Relaxed structures: F-43m GaP(110) on I-42d AgGaS2(110)

4 cells of GaP(110) on 2 of AgGaS2(110), with [1-12] along [1-11]; the film is strained by +4.1% and −3.8% in the plane and +0.6% along its normal. The learned potential PET-MAD placed the film on the substrate, for up to three pairs of terminations. DFT then relaxed up to 6 Å on each side of the interface, with the rest of the substrate held and the rest of the film rigid, and the same atoms of each slab alone.

The strained slab of F-43m GaP(110) alone (40 Ga and 40 P atoms), relaxed in r2SCAN+rVV10:
80
Lattice="6.56 0 0 -3.0938 12.75 0 0 0 32" pbc="T T F"
P 2.971 2.439 7.087
P 0.557 5.626 7.087
P -1.856 8.814 7.087
P 2.288 12.001 7.086
Ga 3.306 0.185 7.66
Ga 0.895 3.372 7.66
Ga -1.518 6.559 7.66
Ga 2.628 9.746 7.659
P -0.451 2.335 9.243
Ga 3.878 3.147 9.158
P 3.696 5.522 9.244
Ga 1.465 6.335 9.158
P 1.282 8.71 9.243
Ga -0.949 9.523 9.158
P -1.132 11.898 9.244
Ga 3.197 12.71 9.157
P 2.842 2.351 11.149
P 0.428 5.539 11.148
P -1.986 8.726 11.149
P 2.161 11.914 11.148
Ga 0.607 3.162 11.187
Ga 4.754 6.349 11.187
Ga 2.34 9.537 11.186
Ga -0.074 12.724 11.187
P -0.462 2.34 13.1
Ga 3.871 3.154 13.1
P 3.684 5.528 13.1
Ga 1.458 6.341 13.1
P 1.271 8.715 13.1
Ga -0.956 9.529 13.1
P -1.143 11.903 13.1
Ga 3.191 12.716 13.1
P 2.818 2.34 15.032
Ga 0.591 3.154 15.032
P 0.404 5.528 15.032
Ga 4.738 6.341 15.032
P -2.009 8.715 15.032
Ga 2.325 9.529 15.032
P 2.137 11.903 15.032
Ga -0.089 12.716 15.032
P -0.462 2.34 16.964
Ga 3.871 3.154 16.965
P 3.684 5.528 16.964
Ga 1.458 6.341 16.965
P 1.271 8.715 16.964
Ga -0.956 9.529 16.965
P -1.143 11.903 16.964
Ga 3.191 12.716 16.965
P 2.818 2.34 18.896
Ga 0.591 3.154 18.896
P 0.404 5.528 18.896
Ga 4.738 6.341 18.896
P -2.009 8.715 18.896
Ga 2.325 9.529 18.896
P 2.137 11.903 18.896
Ga -0.089 12.716 18.896
P -0.443 2.358 20.848
Ga 3.881 3.166 20.808
P 3.703 5.545 20.848
Ga 1.468 6.354 20.808
P 1.29 8.733 20.848
Ga -0.946 9.541 20.808
P -1.124 11.92 20.848
Ga 3.201 12.729 20.808
P 2.818 2.347 22.751
Ga 0.586 3.158 22.839
P 0.404 5.535 22.751
Ga 4.733 6.345 22.839
P -2.009 8.722 22.751
Ga 2.319 9.533 22.839
P 2.137 11.91 22.751
Ga -0.094 12.72 22.839
Ga 0.017 0.197 24.336
Ga 4.163 3.385 24.336
Ga 1.75 6.572 24.336
Ga -0.664 9.76 24.336
P -0.321 2.453 24.914
P 3.826 5.641 24.914
P 1.412 8.828 24.914
P -1.001 12.016 24.914
